Relaxed structures: amorphous SiO2/HfO2 with an oxide layer of 50% W and 50% Yb

Each slab has the added oxide between SiO2 below and HfO2 above. Learned potentials melted, quenched and relaxed it. DFT then relaxed only its middle, for up to 12 steps.

A slab (Hf24O114Si24W4Yb4), relaxed in r2SCAN:
170
Lattice="10.5 0 0 0 10.5 0 0 0 30" pbc="T T F"
O 7.487 4.775 5.165
O 4.785 4.361 5.274
O 6.222 2.207 5.437
O 2.153 3.563 5.634
O 9.976 4.324 5.598
O 9.567 6.902 5.63
Si 6.265 3.812 5.723
O 0.274 1.742 5.924
Si 8.825 5.439 5.928
O 1.538 8.068 5.85
O 9.984 9.557 6.019
O 6.051 10.086 5.997
O 8.296 1.01 6.091
Si 0.625 3.317 6.168
Si 3.409 4.463 6.157
O 2.889 5.972 6.179
O 4.306 8.141 6.254
Si 6.728 1.001 6.421
Si 10.488 8.053 6.368
Si 9.77 0.587 6.512
Si 2.859 7.511 6.619
Si 5.507 8.925 7
O 6.395 3.799 7.344
O 8.242 5.737 7.414
O 6.797 7.999 7.438
O 0.604 3.731 7.723
O 3.838 4.085 7.691
O 6.477 1.127 8.049
O 0.049 7.833 8.02
O 9.853 0.628 8.118
Si 7.15 6.618 8.231
O 2.609 7.785 8.202
O 4.895 9.647 8.319
Si 5.287 4.387 8.353
O 5.663 5.964 8.419
Si 1.278 7.306 8.996
Si 5.593 0.339 9.187
Si 0.79 4.188 9.23
O 1.32 5.706 9.198
O 7.831 6.869 9.631
Si 10.077 0.341 9.7
O 5.362 3.851 9.827
O 1.796 3.089 9.937
O 4.662 1.391 10.041
O 9.891 4.151 10.074
O 9.167 9.567 10.177
O 1.108 10.41 10.153
O 6.428 10.106 10.347
O 1.345 7.885 10.509
O 9.728 1.628 10.626
Si 4.92 2.761 10.907
Si 7.497 6.729 11.188
Si 9.828 3.1 11.322
Si 1.307 9.273 11.328
Si 2.076 2.8 11.534
O 7.134 5.229 11.563
O 6.284 7.739 11.566
O 3.606 3.305 11.702
Si 9.087 8.965 11.702
O 8.855 7.359 11.835
Si 6.38 9.362 11.781
O 6.133 2.735 11.968
O 0.703 3.384 12.179
O 2.147 1.386 12.31
O 0.017 9.301 12.342
O 8.634 3.279 12.358
Si 7.152 3.899 12.5
O 2.462 9.447 12.464
O 7.851 9.676 12.46
O 5.262 9.78 12.801
Si 2.414 0.277 13.433
O 6.812 4.36 13.973
O 1.026 0.286 14.47
O 3.532 0.441 14.521
Yb 5.129 9.585 14.79
O 0.157 4.536 14.872
O 4.281 5.809 15.427
O 8.833 6.645 15.437
O 6.071 0.889 15.585
Yb 6.58 5.511 15.596
O 6.497 7.929 15.583
O 9.149 1.615 15.656
W 10.313 0.297 15.823
O 3.472 8.484 15.838
O 9.446 9.258 15.906
W 10.007 5.427 16.186
O 1.415 6.433 16.188
W 3.167 6.818 16.347
O 5.54 3.654 16.474
O 8.415 4.379 16.495
Hf 7.973 8.005 16.84
W 5.641 1.96 16.914
O 0.349 0.686 17.507
Yb 9.22 2.791 17.577
O 0.219 4.33 17.717
O 7.028 6.393 17.727
O 4.207 1.347 17.851
O 9.786 6.749 17.906
O 7.365 9.602 17.868
O 7.044 1.872 18.066
O 3.678 6.661 18.088
O 9.127 1.615 19.409
O 8.765 4.212 19.382
Hf 10.45 5.622 19.421
Hf 7.475 0.187 19.464
O 1.902 1.766 19.48
O 5.449 4.357 19.491
Hf 7.16 5.588 19.484
O 2.017 9.711 19.53
Hf 3.562 0.578 19.636
O 9.253 9.62 19.635
O 2.009 5.066 19.687
O 5.417 10.08 19.685
Hf 0.327 0.561 19.84
Hf 3.899 5.729 19.898
O 5.816 6.898 20.24
O 8.603 6.662 20.351
O 0.503 7.315 20.616
O 7.102 1.873 20.921
O 4.017 1.998 20.899
Yb 1.931 3.28 21.003
O 3.561 7.353 21.006
Hf 8.946 3.03 21.076
Hf 9.216 8.34 21.11
Hf 1.98 8.522 21.131
Hf 5.354 8.623 21.078
Hf 5.589 3.177 21.16
O 0.139 1.905 21.344
O 0.009 4.498 21.399
O 7.298 9.387 21.383
O 7.245 4.449 21.567
O 3.854 4.54 21.59
O 0.311 9.741 21.609
O 3.677 9.833 21.569
O 1.988 3.322 23.206
O 5.49 3.318 23.204
O 8.985 3.32 23.203
O 1.992 8.571 23.21
O 5.486 8.57 23.204
O 8.987 8.569 23.206
O 1.988 0.599 23.402
O 5.486 0.598 23.403
O 8.987 0.596 23.4
O 1.988 5.849 23.4
O 5.488 5.847 23.398
O 8.988 5.848 23.401
Hf 0.237 4.737 23.688
Hf 3.738 4.735 23.686
Hf 7.237 4.735 23.687
Hf 0.237 9.986 23.691
Hf 3.737 9.984 23.692
Hf 7.236 9.985 23.688
Hf 1.987 2.072 24.79
Hf 5.487 2.072 24.791
Hf 8.986 2.073 24.788
Hf 1.989 7.32 24.792
Hf 5.488 7.322 24.788
Hf 8.988 7.322 24.791
O 0.237 0.927 25.215
O 3.735 0.925 25.217
O 7.238 0.926 25.213
O 0.234 3.369 25.162
O 3.739 3.367 25.162
O 7.237 3.369 25.165
O 0.239 6.176 25.215
O 3.739 6.174 25.213
O 7.238 6.176 25.212
O 0.237 8.617 25.166
O 3.741 8.617 25.168
O 7.235 8.618 25.163

A slab (Hf24O114Si24W4Yb4), relaxed in r2SCAN:
170
Lattice="10.5 0 0 0 10.5 0 0 0 30" pbc="T T F"
O 8.751 1.072 5.265
O 0.899 1.515 5.382
O 9.747 3.645 5.473
O 7.981 8.925 5.543
O 6.188 0.344 5.743
O 9.071 6.394 5.749
O 3.649 1.097 5.797
Si 9.928 2.061 5.853
Si 7.746 10.481 5.982
O 7.373 4.471 6.121
Si 8.949 4.845 6.254
Si 2.13 1.106 6.38
Si 8.864 7.868 6.424
O 10.311 8.581 6.503
Si 5.07 1.144 6.595
O 5.533 2.681 6.761
O 1.906 10.106 6.957
Si 6.373 3.944 7.272
O 9.815 1.931 7.482
O 2.064 2.247 7.514
O 8.029 0.079 7.588
O 5.334 5.141 7.613
Si 0.784 9.171 7.64
O 9.45 4.824 7.811
O 8.181 7.773 7.909
O 4.922 0.519 8.095
O 1.421 7.861 8.326
Si 9.256 0.728 8.421
O 7.304 3.575 8.566
O 10.433 10.126 8.652
O 3.167 4.187 8.762
Si 4.35 5.271 8.881
Si 2.384 2.801 8.977
O 3.718 6.763 8.961
Si 8.499 4.568 9.109
Si 7.879 7.466 9.446
O 7.703 5.883 9.548
Si 2.174 7.011 9.456
Si 4.496 0.736 9.655
O 3.262 1.756 9.79
O 1.214 5.761 9.841
O 8.891 1.288 9.893
O 1.106 3.125 9.875
O 5.14 4.916 10.214
O 6.513 7.991 10.174
O 9.127 8.038 10.305
O 9.461 4.321 10.388
O 3.893 9.905 10.358
O 5.719 1.386 10.469
Si 0.567 4.463 10.586
O 2.468 7.769 10.84
Si 9.057 1.23 11.537
Si 3.464 8.866 11.506
Si 5.219 4.902 11.811
Si 6.291 7.71 11.787
Si 9.138 8.614 11.825
O 9.418 10.181 11.897
Si 6.055 1.897 11.985
O 7.611 1.548 12.205
O 10.125 2.183 12.235
O 5.893 3.51 12.21
O 1.03 4.593 12.166
O 6.149 6.156 12.233
O 4.859 8.373 12.173
O 3.704 5.075 12.388
O 10.402 7.886 12.536
O 7.671 8.263 12.468
O 2.408 9.21 12.713
O 5.13 1.188 13.066
Si 2.281 5.118 13.139
Si 1.31 8.113 13.278
O 1.979 6.664 13.572
Yb 0.167 3.048 14.072
O 2.187 4.013 14.314
O 0.886 8.883 14.699
O 6.248 9.11 14.718
Yb 5.39 0.594 15.002
O 9.959 4.776 15.062
O 3.516 9.911 15.094
O 9.518 1.777 15.427
O 1.567 1.299 15.464
W 1.885 10.065 15.682
O 6.372 6.619 15.89
O 4.332 1.853 16.27
Yb 2.83 3.241 16.314
O 4.185 4.904 16.313
W 6.05 8.351 16.294
O 7.039 1.3 16.436
O 4.097 7.663 16.506
O 1.626 6.08 16.639
W 8.57 2.07 16.882
O 8.248 3.857 16.885
Hf 10.274 5.149 16.913
O 0.801 3.43 17.008
O 7.634 8.716 17.108
O 5.245 9.947 17.061
Yb 6.293 4.923 17.254
W 3.348 6.239 17.333
O 1.766 9.513 17.379
Hf 4.799 1.153 18.116
O 5.71 3.068 18.345
O 9.419 1.552 18.421
O 7.414 6.284 18.428
O 2.729 4.476 18.498
O 4.843 5.994 18.546
O 2.78 1.787 18.622
O 10.038 6.904 18.561
O 9.962 4.34 18.878
O 2.586 7.075 18.912
O 9.796 9.461 18.859
Hf 8.22 8.146 18.983
Hf 1.182 3.311 19.123
Hf 0.991 8.371 19.154
O 6.431 0.887 19.298
O 6.267 8.272 19.583
O 4.165 10.119 19.613
Hf 6.245 6.156 20.225
Hf 9.574 0.505 20.3
Hf 6.312 2.929 20.274
O 7.482 4.508 20.309
Hf 2.734 0.731 20.386
Hf 3.193 5.578 20.371
Hf 9.861 5.703 20.355
O 1.212 9.925 20.371
O 4.849 4.503 20.614
O 1.27 4.683 20.59
O 8.079 9.703 20.595
Hf 6.055 9.964 20.572
O 0.925 1.932 20.672
O 8.223 6.992 20.804
O 0.756 7.225 20.816
O 4.525 1.843 20.899
O 8.132 1.919 20.887
O 4.459 7.073 20.947
O 2.779 0.624 22.458
O 6.283 0.623 22.459
O 9.777 0.629 22.46
O 2.777 5.872 22.463
O 6.278 5.874 22.46
O 9.785 5.88 22.465
O 2.78 3.15 22.655
O 6.282 3.15 22.654
O 9.78 3.157 22.651
O 2.78 8.399 22.657
O 6.282 8.4 22.655
O 9.782 8.406 22.654
Hf 1.028 2.039 22.941
Hf 4.53 2.037 22.942
Hf 8.032 2.038 22.944
Hf 1.03 7.287 22.949
Hf 4.53 7.286 22.946
Hf 8.032 7.289 22.945
Hf 2.779 4.622 24.046
Hf 6.281 4.621 24.044
Hf 9.781 4.623 24.046
Hf 2.781 9.873 24.043
Hf 6.282 9.873 24.044
Hf 9.781 9.876 24.044
O 1.029 0.668 24.413
O 4.53 0.665 24.415
O 8.029 0.666 24.419
O 1.03 5.917 24.425
O 4.529 5.915 24.418
O 8.028 5.915 24.416
O 1.028 3.474 24.47
O 4.531 3.473 24.468
O 8.032 3.474 24.472
O 1.03 8.727 24.473
O 4.531 8.725 24.469
O 8.032 8.724 24.471

A slab (Hf24O114Si24W4Yb4), relaxed in r2SCAN:
170
Lattice="10.5 0 0 0 10.5 0 0 0 31" pbc="T T F"
O 8.5 3.417 5.4
O 6.526 1.433 5.918
Si 7.221 2.867 6.319
O 3.839 0.305 6.488
O 5.876 3.805 6.532
Si 9.366 3.855 6.789
Si 5.399 0.698 6.884
O 9.153 5.465 6.941
O 0.466 3.497 7.009
O 6.089 9.77 7.152
O 1.533 9.385 7.339
Si 2.679 0.043 7.635
O 3.312 3.668 7.632
O 8.234 2.994 7.671
O 7.688 7.738 7.73
Si 4.943 3.433 7.843
O 1.906 1.447 7.867
Si 1.785 3.06 7.934
O 5.182 1.82 8.075
Si 8.811 6.591 8.062
O 10.291 7.312 8.255
Si 6.584 8.789 8.319
Si 1.046 8.331 8.518
O 5.242 8.067 8.942
O 5.672 4.279 9.022
O 2.461 7.602 8.961
O 3.459 9.999 8.981
O 8.081 5.749 9.26
O 1.367 3.552 9.431
O 7.314 9.8 9.368
Si 3.756 8.474 9.513
O 0.505 9.265 9.732
Si 6.929 4.807 9.947
O 7.894 3.731 10.65
O 7.346 1.295 10.902
Si 1.908 4.14 10.896
Si 7.446 10.208 10.894
O 3.511 4.473 10.99
O 3.77 8.298 11.094
O 6.049 5.426 11.172
Si 10.371 9.142 11.208
O 1.137 5.486 11.37
O 8.885 9.712 11.369
Si 8.104 2.496 11.63
O 10.295 7.604 11.665
O 6.242 9.642 11.81
O 9.657 2.156 11.863
O 1.562 3.061 12.045
Si 4.723 4.959 11.992
O 0.822 9.962 12.224
Si 0.781 6.622 12.482
Si 3.655 7.759 12.61
O 4.353 6.306 12.82
Si 0.288 2.631 12.934
O 2.101 7.462 12.945
O 5.014 3.722 13.03
O 7.404 2.675 13.079
Si 5.654 9.953 13.292
O 5.297 1.05 13.473
O 4.389 8.93 13.503
Si 5.921 2.55 13.688
O 0.003 6.138 13.801
Si 0.521 10.374 13.752
O 0.779 1.439 13.897
O 10.063 3.68 13.896
O 9.481 10.07 14.147
O 6.843 9.617 14.328
O 1.543 9.61 14.745
Si 9.797 5.02 14.759
Si 8.295 9.444 15.028
O 2.163 3.503 15.089
O 8.264 5.231 15.161
O 6.157 2.782 15.316
O 8.566 7.976 15.509
O 1.359 7.199 16.066
O 0.064 4.881 16.23
O 8.105 10.457 16.381
W 1.566 8.91 16.49
O 5.862 5.167 16.628
W 1.471 3.381 16.66
Yb 7.598 6.571 16.685
O 5.342 0.689 16.978
O 0.008 2.33 16.951
W 6.654 3.46 16.985
O 0.13 9.835 17.021
O 6.364 8.533 17.125
O 3.107 9.697 17.081
O 2.626 2.096 17.392
W 6.7 10.157 17.63
O 7.65 2.037 17.763
O 7.994 4.466 17.822
O 2.069 4.809 17.751
Yb 4.14 5.351 17.971
Yb 0.342 6.224 18
Yb 9.587 0.828 18.12
O 5.292 3.231 18.186
Hf 3.769 0.729 18.25
O 8.897 7.234 18.346
O 1.469 8.048 18.309
O 4.574 7.231 18.568
O 7.992 10.013 19.012
O 5.577 10.252 19.344
O 10.022 4.796 19.647
Hf 8.395 3.584 19.774
O 3.109 9.943 19.835
O 3.685 1.899 19.883
O 3.776 4.661 19.923
O 10.363 9.934 19.89
Hf 8.743 8.276 20.025
O 9.592 1.946 20.069
O 6.67 4.762 20.08
Hf 4.751 8.267 20.178
Hf 1.506 8.682 20.171
O 6.78 7.865 20.299
O 6.959 2.113 20.367
Hf 5.184 3.171 20.449
O 0.118 7.259 20.402
O 2.86 7.353 20.693
Hf 6.541 0.357 21.29
Hf 10.351 0.723 21.505
O 1.511 1.726 21.546
Hf 10.174 5.596 21.47
Hf 3.206 0.755 21.558
Hf 3.357 5.641 21.564
Hf 6.78 6.059 21.597
O 8.585 6.909 21.636
O 4.995 6.872 21.684
O 8.563 4.321 21.811
O 8.422 10.076 21.8
O 5.047 1.619 21.872
O 4.953 9.649 21.854
O 1.481 9.754 21.945
O 5.025 4.395 22.03
O 1.501 4.91 21.951
O 3.244 2.724 23.535
O 6.741 2.728 23.538
O 10.247 2.732 23.534
O 3.246 7.976 23.526
O 6.746 7.98 23.53
O 10.245 7.982 23.534
O 3.247 0.003 23.729
O 6.748 0.007 23.723
O 10.247 0.008 23.721
O 3.245 5.25 23.722
O 6.747 5.255 23.725
O 10.244 5.259 23.732
Hf 1.492 4.14 24.017
Hf 4.995 4.135 24.016
Hf 8.496 4.142 24.019
Hf 1.496 9.39 24.012
Hf 4.997 9.389 24.013
Hf 8.497 9.391 24.013
Hf 3.246 1.473 25.119
Hf 6.747 1.473 25.119
Hf 10.247 1.475 25.115
Hf 3.247 6.723 25.11
Hf 6.747 6.726 25.114
Hf 10.246 6.729 25.119
O 1.495 0.325 25.541
O 4.999 0.326 25.54
O 8.497 0.325 25.541
O 1.492 2.767 25.491
O 4.992 2.768 25.495
O 8.498 2.767 25.489
O 1.498 5.578 25.543
O 4.996 5.577 25.536
O 8.494 5.579 25.547
O 1.498 8.019 25.485
O 4.995 8.018 25.484
O 8.495 8.02 25.487

A slab (Hf24O114Si24W4Yb4), relaxed in r2SCAN:
170
Lattice="10.5 0 0 0 10.5 0 0 0 30" pbc="T T F"
O 1.021 2.878 5.336
O 8.848 3.365 5.316
O 9.662 0.844 5.466
O 3.728 3.622 5.501
O 1.872 5.429 5.523
O 8.555 5.945 5.545
O 8.934 8.699 5.463
O 5.6 1.878 5.804
O 6.349 4.383 5.798
Si 10.038 2.383 5.856
Si 2.183 3.877 5.931
Si 7.954 4.515 6.062
O 3.03 7.819 6.15
Si 5.149 3.364 6.249
Si 8.817 10.15 6.198
Si 9.135 7.288 6.265
O 4.617 9.996 6.318
O 7.244 10.468 6.315
O 0.26 7.228 6.442
Si 1.817 6.752 6.478
Si 5.798 0.552 6.694
Si 4.233 8.568 6.985
O 5.679 7.827 7.18
O 10.024 2.492 7.484
O 2.139 3.711 7.552
O 8.223 7.359 7.623
O 8.171 4.303 7.677
O 9.385 9.998 7.699
O 4.959 3.397 7.877
O 2.187 6.271 7.989
O 5.723 0.973 8.276
Si 6.803 7.678 8.349
Si 9.48 3.697 8.425
O 0.044 4.913 8.528
O 3.749 8.803 8.499
O 1.15 9.013 8.496
Si 1.66 4.864 8.584
Si 5.041 2.237 8.992
Si 10.202 9.527 8.98
O 3.48 1.84 9.129
O 6.484 6.411 9.329
O 6.934 8.963 9.318
Si 2.51 9.007 9.527
O 9.116 2.949 9.815
O 10.087 0.326 9.95
O 9.416 8.499 9.97
O 1.095 2.233 10.079
O 2.212 4.655 10.055
Si 2.543 1.579 10.367
O 5.746 2.429 10.396
O 2.5 10.415 10.433
Si 10.087 1.818 10.472
Si 7.952 8.903 10.621
O 2.608 7.804 10.664
Si 6.493 6.453 10.947
O 5.023 6.945 11.413
O 7.529 7.581 11.491
O 7.754 10.226 11.473
O 2.994 2.629 11.595
Si 2.312 4.145 11.582
O 6.916 5.038 11.579
Si 3.474 6.987 11.792
Yb 6.463 1.306 11.941
O 9.799 1.964 12.062
O 3.069 5.459 12.208
O 0.935 4.015 12.396
Si 7.403 4.338 12.953
O 4.541 0.982 13.061
Si 10.185 3.219 13.051
O 9.019 4.348 13.111
O 6.895 2.859 13.169
O 3.403 7.849 13.193
O 6.786 5.29 14.151
O 6.676 0.235 14.254
O 10.487 2.579 14.492
W 4.304 0.776 14.784
Si 3.26 8.109 14.754
O 2.23 4.87 14.903
O 2.646 1.312 15.025
O 6.628 8.025 15.215
O 1.786 8.348 15.244
O 4.178 9.456 15.155
O 9.214 9.462 15.412
W 7.424 9.627 15.409
Hf 5.963 6.151 15.576
O 3.966 6.853 15.633
O 9.606 6.034 15.877
O 5.155 1.822 16.022
Yb 0.898 1.954 16.165
W 2.915 5.154 16.429
O 4.802 4.598 16.472
O 7.607 3.511 16.63
Yb 0.298 8.527 16.582
W 8.958 4.812 16.949
O 6.993 10.271 16.996
O 2.397 3.432 17.102
O 10.242 3.593 17.118
O 7.166 6.023 17.085
O 1.734 6.328 17.226
O 1.069 10.495 17.223
Hf 5.942 3.052 17.5
O 9.069 5.513 18.664
O 0.684 8.335 18.709
O 8.657 1.138 18.759
O 3.403 5.203 18.814
O 5.932 8.6 18.809
O 8.545 8.624 18.834
O 3.292 1.37 18.853
O 5.959 1.556 18.89
Yb 7.258 6.915 19.034
O 3.131 8.534 19.029
Hf 1.899 10.256 19.047
Hf 2.306 3.243 19.124
Hf 7.217 10.272 19.115
O 5.908 4.243 19.151
Hf 1.969 6.774 19.313
O 0.868 1.941 19.354
O 1.064 4.697 19.675
Hf 9.698 1.431 20.332
Hf 4.594 1.293 20.408
Hf 4.662 5.124 20.405
Hf 4.67 8.515 20.37
Hf 9.854 8.528 20.367
Hf 9.832 5.141 20.515
O 5.763 6.743 20.537
O 0.498 10.21 20.46
O 0.538 6.871 20.717
O 5.823 10.24 20.681
O 3.578 3.236 20.794
O 8.953 3.307 20.857
O 3.286 6.744 20.911
O 8.537 6.759 20.886
O 8.494 10.226 20.907
O 3.293 10.285 20.888
O 9.774 1.517 22.536
O 9.774 5.012 22.54
O 9.775 8.517 22.538
O 4.527 1.52 22.555
O 4.525 5.018 22.555
O 4.527 8.513 22.554
O 1.999 1.516 22.742
O 7.246 1.513 22.739
O 2 5.012 22.745
O 7.245 5.014 22.733
O 2.001 8.517 22.744
O 7.246 8.513 22.73
Hf 3.117 3.264 23.041
Hf 8.363 3.264 23.017
Hf 3.118 6.765 23.038
Hf 8.365 6.763 23.017
Hf 3.115 10.266 23.037
Hf 8.363 10.263 23.016
Hf 0.522 1.513 24.125
Hf 5.782 1.512 24.137
Hf 0.526 5.011 24.127
Hf 5.782 5.013 24.134
Hf 0.526 8.514 24.125
Hf 5.783 8.511 24.132
O 4.487 3.268 24.514
O 9.732 3.263 24.492
O 4.486 6.765 24.514
O 6.931 6.763 24.548
O 9.733 6.764 24.492
O 4.486 10.266 24.509
O 9.73 10.269 24.491
O 1.674 3.261 24.562
O 6.93 3.264 24.55
O 1.672 6.764 24.554
O 1.671 10.264 24.558
O 6.93 10.258 24.551

A slab (Hf24O114Si24W4Yb4), relaxed in r2SCAN:
170
Lattice="10.5 0 0 0 10.5 0 0 0 30" pbc="T T F"
O 0.058 4.29 5.133
O 0.013 8.662 5.125
O 9.067 2.102 5.241
O 8.322 10.027 5.203
O 1.52 6.485 5.375
O 8.272 7.332 5.398
O 6.614 1.457 5.522
O 2.605 4.09 5.498
O 2.578 8.879 5.464
O 8.034 4.657 5.595
Si 9.26 3.594 5.802
Si 9.034 8.709 5.774
Si 8.101 0.973 5.877
Si 1.323 4.971 5.872
Si 1.286 8.006 5.853
O 4.821 10.1 5.888
O 4.25 2.17 5.982
O 4.728 7.453 6.019
O 4.949 4.838 6.32
Si 3.943 8.838 6.315
Si 5.319 1.043 6.378
Si 3.852 3.66 6.41
Si 8.076 6.075 6.402
Si 5.199 6.271 7.025
O 6.773 6.34 7.286
O 9.481 3.463 7.419
O 9.126 8.83 7.399
O 8.233 0.871 7.5
O 1.112 4.947 7.5
O 9.29 6.03 7.483
O 1.049 8.034 7.465
O 3.565 8.89 7.894
O 5.707 0.946 7.968
O 3.523 3.583 7.97
Si 10.117 4.784 8.123
Si 10.39 8.672 8.401
O 4.507 6.543 8.472
Si 7.152 0.854 8.719
O 1.491 1.993 8.747
Si 3.829 7.856 9.115
O 0.346 10.112 9.053
Si 2.816 2.875 9.26
O 7.366 2.203 9.601
O 9.98 7.727 9.628
O 10.043 4.761 9.704
O 7.322 10.091 9.726
Si 0.688 1.016 9.764
O 2.534 7.485 9.927
O 3.794 1.728 9.971
O 4.963 8.399 10.161
O 9.86 1.752 10.321
O 2.361 3.881 10.472
Si 8.389 2.155 10.852
O 1.622 0.965 11.138
Si 9.455 4.843 11.233
Yb 1.882 6.014 11.162
Si 9.684 7.655 11.233
Si 7.587 9.953 11.341
Si 3.281 1.056 11.373
O 8.75 6.287 11.426
O 8.433 3.618 11.545
O 8.816 8.965 11.636
Si 4.827 8.851 11.69
O 7.87 0.98 11.845
O 3.791 10.078 11.764
O 0.549 7.419 12.001
O 0.316 4.673 12.061
O 6.294 9.383 12.152
O 3.498 2.05 12.612
Yb 1.747 3.21 12.665
O 4.341 7.615 12.662
O 3.028 5.288 12.942
Si 3.989 6.373 13.646
O 1.331 1.28 13.964
O 10.322 3.389 14.223
O 8.549 0.179 14.265
O 5.348 5.798 14.38
O 3.134 7.013 14.935
O 8.509 5.569 14.969
O 6.876 8.433 14.956
O 7.625 2.814 15.172
O 3.411 9.976 15.24
W 2.419 0.984 15.3
W 9.059 3.864 15.326
W 7.297 10.183 15.316
O 5.882 0.827 15.428
O 3.424 2.453 15.603
Hf 6.75 6.433 15.616
O 0.396 7.338 15.589
Si 1.898 6.622 15.896
Yb 5.539 2.937 15.957
O 1.616 5.083 16.224
O 1.393 0.631 16.752
O 6.588 4.747 16.822
Yb 3.923 8.743 16.91
O 9.79 3.717 16.983
O 5.613 7.398 16.991
O 8.588 7.616 17.013
O 8.002 10.381 16.983
O 2.155 7.536 17.227
W 10.316 7.703 17.334
O 4.985 2.956 18.025
Hf 1.021 4.34 18.035
O 5.596 9.642 18.337
O 10.484 6.245 18.393
O 0.126 9.174 18.379
O 1.671 2.495 18.556
O 3.035 9.669 18.62
Hf 7.248 0.3 18.822
Hf 1.568 0.441 18.843
O 2.795 4.887 18.787
O 7.519 2.404 18.865
Hf 6.478 4.277 18.905
Hf 6.316 7.588 18.853
O 5.261 5.838 19.028
O 7.734 6.089 19.132
O 9.233 0.671 19.472
Hf 3.564 3.027 19.508
O 7.862 8.931 19.515
O 10.196 4.104 19.693
O 3.196 1.152 20.077
O 4.777 7.89 20.135
Hf 9.02 2.534 20.229
Hf 4.379 9.864 20.237
Hf 9.26 5.83 20.39
Hf 3.756 5.878 20.426
O 5.203 3.812 20.504
Hf 9.614 9.331 20.494
O 6.089 0.43 20.559
O 10.232 7.526 20.72
O 0.865 10.427 20.676
O 7.784 4.144 20.886
O 2.671 4.111 21.057
O 2.351 6.979 21.138
O 8.225 1.608 21.815
O 0.191 2.213 21.868
O 3.301 9.833 21.976
O 10.474 5.33 22.103
O 8.26 6.45 22.157
O 8.432 9.281 22.212
O 4.843 5.664 22.273
O 5.748 9.039 22.354
Hf 1.351 3.833 22.518
Hf 6.335 4.146 22.539
Hf 6.777 0.384 22.621
Hf 1.637 0.488 22.554
O 5.64 2.224 22.694
Hf 1.243 7.095 22.776
O 0.785 9.064 22.89
O 2.664 2.384 23.045
Hf 6.915 7.568 23.301
Hf 9.335 2.069 23.464
O 2.279 5.29 23.524
O 7.968 3.564 23.586
Hf 9.123 5.377 23.681
Hf 4.123 9.204 23.757
Hf 9.508 9.348 23.923
O 6.845 5.64 23.988
O 2.826 7.618 23.983
O 8.157 0.526 24.13
O 0.155 0.62 24.075
Hf 4.25 1.975 24.127
O 10.431 3.758 24.107
Hf 4.133 5.877 24.088
O 5.441 0.285 24.247
O 10.206 7.037 24.167
O 2.928 0.267 24.287
O 5.211 7.59 24.52
O 4.58 3.925 24.602
O 7.974 8.326 24.694
